Relaxed structures from a DFT study of a free-standing 0.48 nm thick (100) film of W (Im-3m); 3 atomic layers

They can include metastable forms, forms that only their symmetry keeps from distorting, and reference structures, such as a clean host or a free molecule. Many lattices were held, and may come from another functional.

A film (3 W atoms), relaxed in PBEsol:
3
Lattice="3.1728 0 0 0 3.1728 0 0 0 18.2" pbc="T T F"
W 0 0 7.666
W 1.586 1.586 9.1
W 0 0 10.534

A film (3 W atoms), relaxed in r2SCAN:
3
Lattice="3.1728 0 0 0 3.1728 0 0 0 18.2" pbc="T T F"
W 0 0 7.651
W 1.586 1.586 9.1
W 0 0 10.549

A film (3 W atoms, net moment 2.2 μB), relaxed in r2SCAN:
3
Lattice="3.1728 0 0 0 3.1728 0 0 0 18.2" pbc="T T F"
W 0 0 7.669
W 1.586 1.586 9.1
W 0 0 10.531
